Relaxed structures from a DFT study of interstitial C in GaAl7N8 (Cm)

They can include metastable forms and reference structures, such as a clean host or a free molecule. Learned potentials proposed many of the starting structures, and made any amorphous part.

A periodic cell (Al56CGa8N64, charge +1, atomic moments summing to 0.7 μB), relaxed in r2SCAN:
129
Lattice="-10.0192 -6.2314 0.0014 10.0192 -6.2314 -0.0014 -0.0004 -6.2314 10.7936" pbc="T T T"
Ga -0.004 -12.43 0.004
N -1.905 -9.353 0.004
Al 0.006 -9.371 0.009
N 3.051 -9.343 0.005
Ga 5.004 -9.347 -0.002
N -6.914 -6.238 0.01
Al -5.007 -6.231 0.003
N 8.056 -6.221 -0.001
N 3.084 -3.122 0.002
C 0.278 -4.663 0.456
Al -2.508 -10.899 0.913
N 0.623 -10.873 0.933
Al 2.517 -10.909 0.909
Al -7.507 -7.799 0.908
N -4.407 -7.757 0.936
Al -2.53 -7.816 0.919
N 0.612 -7.828 0.915
Al 2.516 -7.775 0.908
N 5.616 -7.759 0.934
Al 7.49 -7.766 0.92
N -4.392 -4.704 0.923
Al -2.504 -4.667 0.881
N 5.597 -4.704 0.935
N 0.607 -1.585 0.908
Al 2.916 -4.685 0.998
N 1.074 -4.713 1.405
N -1.901 -10.9 2.705
Al 0.004 -10.903 2.706
N 3.114 -10.909 2.702
N -6.907 -7.792 2.705
Al -5.005 -7.788 2.713
N -1.883 -7.783 2.694
Al 0.013 -7.786 2.705
N 3.113 -7.78 2.705
Al 5.015 -7.785 2.711
N 8.136 -7.801 2.694
Al -5.009 -4.675 2.701
N -1.858 -4.669 2.682
Al 0.012 -1.566 2.701
Al -4.899 -10.907 2.774
N 3.259 -4.678 2.82
Al -0.01 -4.678 2.971
Al -2.454 -12.475 3.61
N 0.597 -12.465 3.589
Al 2.502 -12.464 3.595
N 5.611 -9.351 3.591
Al -7.456 -9.347 3.629
N -4.37 -9.32 3.62
Al -2.479 -9.332 3.606
N 0.632 -9.346 3.552
Al 2.528 -9.347 3.599
Al 7.507 -9.341 3.588
N 5.682 -6.258 3.585
N -4.375 -6.226 3.556
Al -2.487 -6.237 3.595
Al 2.538 -6.233 3.627
N 0.655 -3.091 3.614
N 0.621 -6.262 3.663
Ga 0.002 -15.565 5.436
Ga -4.998 -12.466 5.411
N -1.883 -12.467 5.408
Al 0.021 -12.461 5.393
N 3.061 -12.462 5.394
N 8.07 -9.354 5.387
N -6.891 -9.343 5.426
Al -4.987 -9.343 5.411
N -1.939 -9.342 5.404
Ga 0.011 -9.348 5.39
N 3.117 -9.348 5.399
Al 5.021 -9.35 5.395
Ga -5.006 -6.227 5.394
N -1.894 -6.223 5.394
Al 0.01 -6.245 5.439
N 3.072 -6.235 5.423
Al -2.499 -14.024 6.295
N 0.634 -13.984 6.311
Al 2.526 -14.019 6.309
Al -7.499 -10.901 6.317
N -4.38 -10.872 6.324
Al -2.489 -10.908 6.299
N 0.625 -10.936 6.311
Al 2.517 -10.902 6.301
N 5.629 -10.872 6.318
Al 7.52 -10.907 6.307
N -4.387 -7.814 6.321
Al -2.499 -7.778 6.296
N 0.634 -7.763 6.312
Al 2.525 -7.798 6.311
N 5.632 -7.828 6.32
N 0.623 -4.706 6.331
N -1.893 -14.019 8.088
Al 0.006 -14.044 8.058
N 3.117 -14.02 8.105
Al 5.009 -14.016 8.09
Al -10.009 -10.904 8.107
N -6.913 -10.901 8.11
Al -5.022 -10.904 8.091
N -1.901 -10.909 8.102
Al -0.003 -10.903 8.077
N 3.114 -10.9 8.101
Al 5.017 -10.904 8.093
N 8.132 -10.908 8.097
N -1.893 -7.781 8.089
Al 0.005 -7.757 8.054
N 3.115 -7.799 8.108
Al 5.008 -7.796 8.09
N 0.638 -12.487 8.889
N -4.412 -9.346 8.948
N 0.599 -9.313 8.926
N 5.648 -9.347 8.946
Al -2.478 -15.578 8.988
N 0.592 -15.575 9.002
Al 2.502 -15.575 8.995
Al -7.492 -12.466 9
N -4.445 -12.464 8.985
Al -2.56 -12.469 8.95
Al 2.537 -12.46 8.995
N 5.615 -12.462 8.985
Al 7.514 -12.46 8.982
Al 2.506 -9.351 8.994
Al -2.536 -9.34 8.952
N 0.625 -6.231 8.963
Ga -0.151 -12.7 10.611
Al -0.145 -9.107 10.608
Ga -4.976 -15.554 10.772
N -2.053 -12.503 10.76
N 3.152 -12.471 10.792
Al 5.056 -12.485 10.778
N -1.991 -9.299 10.763

A periodic cell (Al56CGa8N64, charge +3, atomic moments summing to 0.6 μB), relaxed in r2SCAN:
129
Lattice="-10.0192 -6.2314 0.0014 10.0192 -6.2314 -0.0014 -0.0004 -6.2314 10.7936" pbc="T T T"
N -1.887 -9.347 0.003
N -6.925 -6.24 0.002
N -1.949 -6.219 0.001
N 3.095 -6.224 0.001
N 8.071 -6.244 -0.001
Al -2.508 -10.893 0.916
N 0.618 -10.892 0.932
Al 2.526 -10.911 0.909
Al -7.377 -7.806 0.911
Al -2.508 -7.801 0.916
N 0.618 -7.802 0.932
Al 2.526 -7.784 0.909
N 5.609 -7.758 0.919
Al 7.482 -7.792 0.902
N -4.391 -7.749 0.916
N -4.411 -4.704 0.92
Al -2.538 -4.671 0.903
Al 2.643 -4.657 0.91
N 5.628 -4.713 0.914
N 0.683 -4.365 1.078
N 0.683 -1.867 1.078
C 0.974 -3.116 1.798
Al -4.968 -10.92 2.706
N -1.9 -10.903 2.701
Al -0.007 -10.882 2.716
N 3.107 -10.907 2.697
Al 5.001 -10.903 2.702
N -6.861 -7.765 2.708
Al -4.969 -7.774 2.707
N -1.9 -7.792 2.702
Al -0.007 -7.813 2.717
N 3.107 -7.787 2.697
Al 5.001 -7.79 2.703
N 8.086 -7.786 2.7
N -1.933 -4.677 2.702
N 3.159 -4.698 2.707
Al -0.109 -13.881 2.782
Al -0.109 -4.814 2.782
N 0.695 -3.116 3.247
Al 2.523 -12.454 3.596
Al -2.517 -12.443 3.614
N 0.605 -12.431 3.611
Al -7.361 -9.347 3.576
N -4.417 -9.347 3.595
Al -2.515 -9.347 3.599
N 0.628 -9.347 3.56
Al 2.527 -9.347 3.595
N 5.597 -9.347 3.594
Al 7.475 -9.347 3.594
Al -2.518 -6.251 3.613
N 0.605 -6.263 3.61
N -4.387 -6.219 3.566
Al 2.524 -6.24 3.597
N 5.633 -6.243 3.565
N -1.897 -12.459 5.397
N 3.056 -12.457 5.393
Ga 5.006 -12.458 5.399
Al 0 -12.436 5.406
N -6.918 -9.347 5.389
Al -4.994 -9.347 5.4
N -1.959 -9.347 5.393
Ga -0.007 -9.347 5.394
N 3.105 -9.347 5.392
Al 5.004 -9.347 5.396
N 8.076 -9.347 5.38
Al 0 -6.259 5.406
N -1.897 -6.236 5.397
N 3.056 -6.238 5.394
Ga 5.006 -6.235 5.399
Ga -0.058 -15.579 5.558
Al -2.511 -13.999 6.302
N 0.627 -13.985 6.294
Al 2.534 -14.017 6.291
Al -7.486 -10.909 6.292
N -4.401 -10.873 6.319
Al -2.51 -10.904 6.299
N 0.621 -10.933 6.315
Al 2.517 -10.896 6.3
N 5.631 -10.868 6.313
Al 7.508 -10.927 6.301
N -4.401 -7.82 6.319
Al -2.51 -7.791 6.299
N 0.621 -7.762 6.316
Al 2.517 -7.798 6.3
N 5.631 -7.826 6.313
N 0.627 -4.71 6.293
N -1.88 -14.01 8.091
Al 0.012 -14.016 8.09
N 3.104 -14.021 8.09
Al 5.005 -14.019 8.092
N -6.916 -10.905 8.092
Al -5.015 -10.907 8.093
N -1.899 -10.904 8.094
Al -0.007 -10.901 8.066
N 3.121 -10.903 8.091
Al 5.02 -10.899 8.089
N 8.139 -10.917 8.09
N -1.899 -7.791 8.094
Al -0.007 -7.794 8.066
N 3.121 -7.791 8.091
Al 5.02 -7.795 8.089
Al 0.012 -4.678 8.089
N 5.663 -9.347 8.938
Al -2.47 -15.579 8.983
N 0.592 -15.579 8.987
Al 2.505 -15.579 8.983
Al -7.476 -12.472 8.986
N -4.419 -12.465 8.995
Al -2.526 -12.455 8.968
Al 2.544 -12.455 8.985
N 5.601 -12.461 8.993
Al 7.493 -12.471 8.966
N 0.635 -12.441 8.959
N -4.408 -9.347 8.951
Al -2.532 -9.347 8.961
N 0.607 -9.347 8.957
Al 2.527 -9.347 8.968
N 0.634 -6.254 8.959
Al -0.115 -9.348 10.625
Ga -0.063 -18.55 10.699
Ga -0.063 -12.607 10.7
Ga -4.962 -15.578 10.766
Al 0.013 -15.578 10.789
N 3.036 -15.579 10.79
Ga 4.989 -15.578 10.783
Al -5.007 -12.458 10.787
Al 5.013 -12.467 10.786
N -1.944 -9.347 10.782
N 3.106 -9.347 10.758

A periodic cell (Al56CGa8N64, charge +2), relaxed in r2SCAN:
129
Lattice="-10.0192 -6.2314 0.0014 10.0192 -6.2314 -0.0014 -0.0004 -6.2314 10.7936" pbc="T T T"
N 3.043 -9.416 0.009
Ga -4.993 -9.319 0.002
Ga -0.005 -6.253 0.016
Al -5.004 -6.227 0.002
N -1.942 -6.233 0.003
Ga -5.01 -3.124 0.003
N -1.901 -3.132 0.002
C 2.971 -6.601 0.25
Al 2.491 -10.978 0.914
N 0.587 -10.889 0.928
Al -2.503 -7.785 0.917
N 5.638 -7.764 0.928
Al 7.553 -7.844 0.94
Al -7.526 -7.735 0.914
N -4.392 -7.743 0.93
N -4.399 -4.704 0.927
Al -2.508 -4.681 0.913
N 0.62 -4.647 0.927
N 0.592 -1.592 0.924
Al -2.445 -10.844 0.953
N 0.531 -7.873 0.962
N 5.683 -4.648 0.954
Al 2.431 -4.385 1.048
Al 2.33 -8.167 1.145
Al -4.98 -10.905 2.718
N -1.882 -10.9 2.73
Al 0.009 -10.913 2.728
N 3.099 -10.917 2.705
Al -10.012 -7.798 2.721
N -6.913 -7.794 2.701
Al -5.004 -7.786 2.707
N -1.928 -7.797 2.719
Al 5.022 -7.792 2.712
N 8.131 -7.799 2.715
Al -5.009 -4.677 2.706
N -1.903 -4.675 2.703
Al -0.017 -4.682 2.726
N 3.128 -4.681 2.71
Al -0.053 -7.801 2.753
N 3.114 -7.826 2.765
Al -2.482 -12.468 3.612
N 0.599 -12.473 3.609
Al 2.498 -12.476 3.605
Al -2.523 -9.35 3.614
N 0.632 -9.352 3.574
Al 7.506 -9.353 3.601
Al -7.488 -9.337 3.635
N -4.422 -9.346 3.606
N 5.605 -9.349 3.594
N -4.396 -6.23 3.564
Al -2.505 -6.23 3.61
N 0.589 -6.239 3.598
Al 2.486 -6.242 3.609
N 5.638 -6.236 3.559
N 0.639 -3.128 3.561
Al 2.523 -9.386 3.663
Ga -5.007 -12.463 5.402
N -1.898 -12.466 5.408
Al 0.003 -12.469 5.407
N 3.056 -12.466 5.404
N -6.898 -9.356 5.41
Al -4.992 -9.351 5.407
N -1.956 -9.355 5.404
Ga -0.011 -9.351 5.413
N 3.127 -9.339 5.414
Al 5.033 -9.342 5.398
N 8.071 -9.342 5.393
Ga -5.004 -6.229 5.4
N -1.897 -6.233 5.402
Al 0.007 -6.232 5.406
N 3.059 -6.228 5.392
Ga -0.001 -3.118 5.401
Al -2.501 -14.016 6.306
N 0.627 -13.991 6.332
Al 2.516 -14.045 6.279
Al -7.504 -10.908 6.308
N -4.394 -10.875 6.328
Al -2.504 -10.915 6.31
N 0.62 -10.944 6.33
Al 2.507 -10.879 6.258
N 5.641 -10.869 6.308
Al 7.531 -10.903 6.291
N -4.388 -7.822 6.317
Al -2.495 -7.791 6.296
N 0.626 -7.76 6.317
Al 2.516 -7.783 6.302
N 5.627 -7.819 6.323
N 0.626 -4.706 6.317
N 3.127 -10.857 8.037
Al -5.007 -14.013 8.097
N -1.9 -14.013 8.103
Al -0.015 -14.034 8.096
N 3.131 -14.027 8.096
Al -10.001 -10.899 8.089
N -6.912 -10.897 8.104
Al -5.009 -10.906 8.102
N -1.901 -10.914 8.106
Al -0.018 -10.894 8.097
Al 5.039 -10.889 8.073
N 8.145 -10.888 8.083
Al -4.976 -7.796 8.089
N -1.875 -7.809 8.087
Al 0.018 -7.797 8.089
N 3.111 -7.777 8.094
Al 2.45 -12.429 8.673
N 5.677 -12.459 8.93
Al 7.582 -12.463 8.911
Al -2.494 -15.575 8.987
N 0.596 -15.574 9.001
Al 2.49 -15.587 8.994
Al -7.507 -12.458 8.991
N -4.419 -12.461 9.002
Al -2.519 -12.465 8.995
N 0.636 -12.464 8.969
Al -2.491 -9.354 8.992
N 0.601 -9.354 8.996
N -4.39 -9.345 8.967
Al 2.498 -9.319 8.972
N 5.628 -9.346 8.959
N 0.603 -6.232 8.967
N 3.488 -11.934 10.479
N -1.912 -15.567 10.787
Al -0.036 -15.608 10.777
N -6.913 -12.467 10.787
N 7.956 -12.461 10.79
Ga 9.981 -12.472 10.79
Al 5.589 -12.424 10.766
Al -0.012 -9.346 10.779
N 3.058 -9.274 10.784

A periodic cell (Al56CGa8N64, charge +2), relaxed in r2SCAN:
129
Lattice="-10.0192 -6.2314 0.0014 10.0192 -6.2314 -0.0014 -0.0004 -6.2314 10.7936" pbc="T T T"
N -1.934 -9.356 0
N -6.922 -6.23 0.013
Al -5.013 -6.233 0.004
N -1.899 -3.125 0
N 3.043 -3.115 0.009
Ga 4.999 -3.112 0.001
Al 2.32 -7.783 0.447
Al -2.52 -10.905 0.905
N 0.607 -10.864 0.917
Al 2.492 -10.909 0.894
Al -7.524 -7.785 0.907
N -4.402 -7.756 0.927
Al -2.513 -7.794 0.902
N 0.535 -7.82 0.87
N 5.635 -7.757 0.926
Al 7.556 -7.793 0.86
N -4.413 -4.698 0.929
Al -2.52 -4.667 0.905
Al 2.494 -4.673 0.896
N 5.605 -4.712 0.929
N 0.608 -4.646 0.92
N 0.594 -1.589 0.931
C 3.01 -7.784 2.228
Al -4.991 -10.896 2.709
N -1.888 -10.876 2.695
Al -0.005 -10.901 2.684
N 3.115 -10.914 2.705
N -6.91 -7.785 2.695
Al -5.01 -7.788 2.7
N -1.894 -7.793 2.698
Al -0.009 -7.791 2.681
N 8.045 -7.794 2.713
Al 9.996 -7.79 2.699
Al -4.991 -4.686 2.708
N -1.89 -4.695 2.694
Al -0.008 -4.67 2.685
N 3.114 -4.672 2.706
Al 5.545 -7.789 2.758
N 3.465 -7.779 3.318
N 0.575 -12.459 3.594
Al 2.486 -12.498 3.589
Al -2.422 -12.404 3.639
N 5.667 -9.397 3.635
Al 7.573 -9.408 3.635
Al -7.509 -9.311 3.595
N -4.422 -9.34 3.601
Al -2.52 -9.334 3.597
N 0.64 -9.336 3.559
N -4.388 -6.238 3.564
Al -2.496 -6.244 3.601
N 0.602 -6.238 3.599
N 5.701 -6.176 3.603
N 0.608 -3.117 3.557
Al 2.443 -9.602 3.792
Al 2.415 -5.975 3.787
Ga 0.008 -15.578 5.411
N -1.882 -12.458 5.425
Al 0.015 -12.459 5.411
N 3.044 -12.458 5.387
Ga 5.006 -12.464 5.4
Ga -4.991 -12.449 5.429
N -6.92 -9.35 5.393
Al 5.04 -9.359 5.429
N 8.082 -9.351 5.421
Al -5.006 -9.345 5.403
N -1.961 -9.344 5.394
Ga -0.026 -9.338 5.422
N -1.907 -6.235 5.399
Al -0.017 -6.238 5.422
N 3.121 -9.375 5.472
N 3.065 -6.205 5.471
Al -2.495 -14.016 6.315
N 0.619 -13.987 6.322
Al 2.506 -14.023 6.293
Al -7.514 -10.874 6.35
N -4.387 -10.86 6.333
Al -2.497 -10.902 6.315
N 0.619 -10.929 6.321
Al 2.507 -10.928 6.349
N 5.633 -10.885 6.332
Al 7.522 -10.915 6.314
N -4.403 -7.821 6.322
Al -2.512 -7.786 6.31
N 0.616 -7.757 6.326
Al 2.503 -7.792 6.342
N 5.626 -7.819 6.323
N 0.618 -4.71 6.32
Al -5.011 -14.022 8.108
N -1.904 -14.017 8.106
Al -0.009 -14.018 8.094
N 3.104 -14.025 8.088
N -6.895 -10.914 8.104
Al -4.998 -10.9 8.108
N -1.9 -10.907 8.102
Al -0.007 -10.901 8.098
N 3.124 -10.887 8.103
Al 5.022 -10.905 8.107
N 8.119 -10.912 8.101
Al -5.008 -7.791 8.1
N -1.901 -7.786 8.098
Al -0.003 -7.787 8.108
N 3.111 -7.793 8.117
Al -0.008 -4.681 8.097
Al 2.489 -15.609 8.926
N 0.624 -12.463 8.948
Al 2.518 -12.433 8.928
Al -2.502 -15.581 8.99
N 0.589 -15.579 8.984
Al -7.499 -12.466 9.004
N -4.425 -12.462 8.998
Al -2.527 -12.461 8.986
N 5.602 -12.469 8.998
Al 7.505 -12.463 8.986
N -4.382 -9.341 8.964
Al -2.487 -9.347 8.991
N 0.592 -9.348 8.994
Al 2.495 -9.343 9
N 5.627 -9.347 8.961
N 0.626 -6.23 8.957
N 3.048 -15.613 10.724
N 3.101 -12.431 10.731
Al -0.052 -15.61 10.765
N -1.988 -12.456 10.79
Al 5.016 -12.462 10.788
N 8.063 -12.455 10.787
Ga -0.06 -12.423 10.761
Ga -5.012 -9.348 10.787
Al 0.005 -9.346 10.789
Ga -0.003 -6.23 10.786

A periodic cell (Al28CGa4N32, charge +2), relaxed in r2SCAN:
65
Lattice="-5.0094 -6.2314 -5.3961 5.0094 -6.2314 5.3961 -5.0098 -6.2314 5.3975" pbc="T T T"
C -6.178 -7.782 -2.733
Al -4.255 -7.776 -2.737
Al -2.493 -3.101 -1.877
N -4.289 -9.399 -1.842
Al -2.404 -9.421 -1.782
N -4.316 -6.162 -1.808
Al -2.426 -6.13 -1.787
N -6.981 -9.34 -0.045
Ga -5.011 -9.337 -0.049
N -1.904 -9.345 0.006
Al -0.026 -9.34 0.011
Al -4.994 -6.22 -0.045
N -1.951 -6.212 -0.001
Ga -0.026 -6.222 0.013
N -1.913 -3.098 -0.05
N 0.703 -1.576 0.804
Al -7.524 -10.909 0.881
N -4.405 -10.927 0.878
Al -2.521 -10.901 0.872
N 0.604 -10.879 0.881
Al -2.522 -7.782 0.872
N 0.615 -7.812 0.882
N -4.414 -7.75 0.868
Al -2.516 -4.651 0.871
N 0.606 -4.623 0.886
N -2.366 -14.032 2.646
N -6.898 -10.873 2.648
Al -5.028 -10.861 2.638
N -7.041 -14.005 2.663
Al -5.076 -14.008 2.66
N -1.905 -10.904 2.666
Al 0.013 -10.898 2.663
Al -5.012 -7.778 2.651
N -1.897 -7.784 2.652
Al 0 -7.78 2.659
Al 0.01 -4.656 2.667
N -1.907 -4.646 2.665
N -4.481 -12.44 3.529
N -4.418 -9.336 3.546
Al -2.521 -9.314 3.532
N 0.626 -9.334 3.506
N -4.384 -6.222 3.506
Al -2.493 -6.243 3.533
N 0.589 -6.224 3.547
Al 2.488 -6.223 3.519
N -4.523 -15.584 3.569
Al -2.687 -15.794 3.682
Al -2.656 -12.229 3.691
N -1.956 -9.366 5.326
Ga -0.029 -9.383 5.318
Al -4.993 -9.332 5.348
N -1.905 -6.19 5.329
Al -0.024 -6.183 5.327
N 3.037 -6.227 5.344
N -1.912 -12.448 5.354
Al 2.331 -7.788 5.991
Al -2.42 -7.774 6.155
Al -2.511 -14.006 6.263
Al -2.515 -10.885 6.279
N 0.609 -10.923 6.278
N 0.504 -7.75 6.254
N -1.901 -14.005 8.048
N -1.893 -10.921 8.045
Al -0.024 -10.934 8.034
Ga -0.001 -12.458 10.735

A periodic cell (Al56CGa8N64, charge +2), relaxed in r2SCAN:
129
Lattice="-10.0192 -6.2314 0.0014 10.0192 -6.2314 -0.0014 -0.0004 -6.2314 10.7936" pbc="T T T"
N -1.914 -9.349 0.008
Al -0.003 -9.345 0.001
N -1.969 -6.232 0.003
N 3.081 -6.23 0
N -1.896 -3.113 0
Al 7.361 -7.798 0.627
Al -7.409 -7.784 0.801
Al -2.506 -10.901 0.9
N 0.599 -10.88 0.927
Al 2.493 -10.905 0.898
N -4.429 -7.758 0.931
Al -2.519 -7.794 0.904
N 0.599 -7.822 0.925
Al 2.488 -7.785 0.903
N 5.552 -7.759 0.901
N -4.39 -4.695 0.923
Al -2.505 -4.675 0.901
Al 2.493 -4.681 0.898
N 5.628 -4.718 0.921
N 0.599 -4.636 0.929
N 0.722 -1.589 0.852
N -1.903 -10.9 2.709
Al 0.017 -10.897 2.709
N 3.116 -10.878 2.685
Al -9.248 -7.786 2.707
N -7.032 -7.784 2.707
Al -5.041 -7.787 2.703
N -1.912 -7.794 2.694
Al -0.007 -7.79 2.698
N 3.094 -7.785 2.7
Al 4.973 -7.788 2.701
N 7.68 -7.81 2.691
C 8.871 -7.792 2.704
Al -5.032 -4.681 2.68
N -1.906 -4.674 2.71
Al 0.015 -4.678 2.709
N 3.117 -4.705 2.686
Al 4.99 -4.672 2.678
N 0.699 -12.401 3.637
N 5.541 -9.363 3.615
N -4.447 -9.345 3.594
Al -2.525 -9.315 3.594
N 0.611 -9.341 3.561
Al 2.504 -9.333 3.601
Al -2.503 -6.264 3.599
N -4.416 -6.233 3.56
N 0.578 -6.237 3.598
Al 2.479 -6.244 3.595
N 5.58 -6.221 3.576
N 0.725 -3.181 3.601
Al 2.591 -12.369 3.655
Al -2.63 -12.231 3.741
Al 7.358 -9.583 3.734
Al -7.407 -9.436 3.658
N -1.893 -12.464 5.402
Al 0.031 -12.458 5.407
N 3.085 -12.456 5.433
Ga 5.03 -12.461 5.426
N -6.88 -9.353 5.435
N -1.969 -9.352 5.392
Ga -10.003 -9.347 5.407
Al -4.982 -9.349 5.424
Ga -0.007 -9.346 5.399
N 3.08 -9.345 5.406
Al 4.967 -9.346 5.431
N 8.07 -9.346 5.4
N -1.915 -6.227 5.396
Al -0.002 -6.231 5.4
N 3.026 -6.231 5.399
Ga 4.959 -6.232 5.431
Al -2.514 -14.018 6.316
N 0.622 -13.988 6.317
Al 2.522 -14.024 6.319
Al -7.521 -10.904 6.321
N -4.382 -10.884 6.324
Al -2.492 -10.898 6.334
N 0.609 -10.934 6.327
Al 2.5 -10.897 6.322
N 5.635 -10.86 6.325
Al 7.525 -10.917 6.333
N -4.382 -7.822 6.333
Al -2.495 -7.786 6.312
N 0.596 -7.756 6.322
Al 2.484 -7.791 6.313
N 5.616 -7.821 6.316
N 0.606 -4.706 6.324
Al -5.01 -14.022 8.104
N -1.896 -14.017 8.093
Al 0.004 -14.019 8.1
N 3.114 -14.025 8.107
Al 5.011 -14.023 8.105
Al -10.012 -10.904 8.105
N -6.905 -10.896 8.1
Al -5.008 -10.904 8.101
N -1.888 -10.916 8.105
Al 0.009 -10.909 8.105
N 3.113 -10.905 8.101
Al 5.01 -10.902 8.102
N 8.129 -10.903 8.105
N -1.897 -7.786 8.107
Al 0.006 -7.787 8.102
N 3.11 -7.792 8.098
N 5.644 -9.346 8.949
Al -2.484 -15.573 8.994
N 0.584 -15.577 8.996
Al 2.484 -15.576 8.986
Al -7.494 -12.455 8.983
N -4.409 -12.463 8.988
Al -2.51 -12.469 8.99
N 0.618 -12.465 8.96
Al 2.51 -12.465 8.991
N 5.605 -12.461 8.999
Al 7.507 -12.448 8.965
Al -2.483 -9.363 8.968
Al 2.499 -9.353 8.978
N -4.378 -9.349 8.963
N 0.594 -9.349 8.993
N 0.628 -6.229 8.957
N 3.025 -15.579 10.789
Ga -10.004 -12.465 10.786
Al -4.983 -12.45 10.781
Ga -0.01 -12.467 10.791
N 8.068 -12.467 10.787
N -6.882 -12.434 10.778
Al 4.966 -12.443 10.777
Ga -5.064 -9.375 10.772
N 3.081 -9.375 10.773
Ga 5.027 -9.362 10.775
Al 0.027 -9.345 10.787

A periodic cell (Al28CGa4N32), relaxed in r2SCAN:
65
Lattice="-5.0094 -6.2314 -5.3961 5.0094 -6.2314 5.3961 -5.0098 -6.2314 5.3975" pbc="T T T"
Al -4.983 -7.76 -2.745
Al -2.482 -9.325 -2.136
N -4.357 -9.328 -1.946
Al -7.411 -9.33 -1.847
N -4.388 -6.224 -1.825
Al -2.495 -6.237 -1.834
C -1.622 -9.325 -0.423
N -1.945 -12.411 -0.013
N -6.873 -9.328 -0.03
Ga -4.785 -9.33 -0.011
N -1.945 -6.25 -0.014
N -1.868 -3.097 -0.029
N -2.665 -9.335 0.397
Al -7.402 -10.886 0.898
N 0.714 -10.869 0.915
N 0.716 -7.789 0.919
Al -2.47 -4.639 0.863
N 0.626 -4.64 0.868
N 0.625 -1.559 0.868
N -4.502 -11.033 0.972
N -4.5 -7.628 0.972
Al -2.637 -11.053 1.07
Al -2.636 -7.611 1.066
Al -4.957 -14.01 2.65
N -6.863 -13.945 2.566
N -1.857 -4.664 2.648
N -1.859 -13.994 2.65
N -6.908 -10.889 2.725
Al -5.034 -10.907 2.734
N -1.856 -10.926 2.737
Al 0.045 -10.892 2.67
Al 0.045 -7.767 2.671
Al -5.033 -7.749 2.734
N -1.857 -7.733 2.735
Al 0.027 -4.666 2.651
N -4.281 -15.562 3.503
N -4.366 -12.467 3.549
Al -2.487 -9.33 3.544
N 0.631 -9.33 3.527
N -4.366 -6.189 3.55
Al -2.47 -12.484 3.595
N -4.393 -9.328 3.563
Al 2.519 -9.328 3.584
Al -2.469 -6.173 3.593
N 0.62 -6.203 3.57
Al 2.513 -6.188 3.564
Al -4.712 -15.559 5.343
Ga -4.992 -18.637 5.381
Ga -4.99 -12.488 5.38
N -1.885 -12.455 5.354
Al -0.003 -12.408 5.358
Al -4.976 -9.331 5.365
N -1.951 -9.328 5.354
Ga 0.004 -9.328 5.356
Al -0.005 -6.252 5.357
N -1.887 -6.202 5.353
Al -2.496 -10.917 6.208
Al -2.498 -7.739 6.206
Al -2.392 -14.002 6.295
N 0.653 -10.901 6.262
N 0.651 -7.756 6.264
Al 2.537 -7.788 6.261
N -1.854 -10.94 7.966
Al 0.052 -10.879 8.044
N -1.898 -13.997 8.122

A periodic cell (Al28CGa4N32), relaxed in r2SCAN:
65
Lattice="-5.0094 -6.2314 -5.3961 5.0094 -6.2314 5.3961 -5.0098 -6.2314 5.3975" pbc="T T T"
N -3.911 -4.944 -3.843
Al -4.999 -7.76 -2.693
N -4.398 -9.343 -1.87
Al -7.519 -9.357 -1.773
Al -2.521 -9.331 -1.833
Al -2.51 -6.212 -1.786
Al -2.461 -3.125 -1.767
N -4.423 -6.268 -1.668
Al -0.151 -9.188 -0.085
N -6.942 -9.385 0.028
Ga -4.974 -9.354 -0.028
N -2.013 -9.287 -0.029
N -1.953 -6.226 0.028
Ga -0.002 -6.217 0.014
N -1.884 -3.115 0.035
Al -5.018 -6.256 0.09
C 0.325 -10.935 0.53
N -4.379 -10.945 0.937
Al -2.457 -10.892 0.898
N -4.411 -7.798 0.928
Al -2.539 -7.768 0.925
N 0.606 -7.82 0.928
Al -2.504 -4.664 0.921
N 0.623 -4.65 0.932
N 0.604 -1.596 0.906
Al -7.191 -10.972 1.015
N -6.909 -13.994 2.705
Al -5.002 -13.99 2.703
N -1.883 -14.027 2.726
N -1.857 -10.895 2.725
Al -5.01 -7.852 2.671
N -1.871 -7.803 2.697
Al 0.015 -7.793 2.712
N -1.9 -4.667 2.712
Al -0.006 -4.667 2.697
N -6.735 -10.902 2.835
Al -4.891 -10.913 2.762
Al 0.017 -10.878 2.98
N -4.349 -6.301 3.413
N -4.42 -15.555 3.579
N -4.332 -12.484 3.596
Al -2.453 -12.479 3.629
N -4.364 -9.341 3.626
Al -2.483 -9.325 3.618
Al -2.463 -6.241 3.586
N 0.6 -6.221 3.575
Al 2.483 -6.237 3.57
N 0.642 -9.286 3.662
Ga -5.068 -6.407 5.177
N -1.906 -12.478 5.44
Al -4.991 -9.368 5.415
N -1.955 -9.34 5.428
N -1.825 -6.257 5.371
Al 0.074 -6.252 5.383
N 3.003 -6.261 5.378
Ga -0.011 -9.317 5.472
Al -2.511 -14.056 6.317
Al -2.498 -10.911 6.321
N 0.613 -10.927 6.336
Al 2.515 -7.806 6.332
Al -2.515 -7.748 6.307
N 0.634 -7.746 6.351
N -1.899 -14.037 8.108
N -1.889 -10.906 8.114
Al 0.012 -10.912 8.112
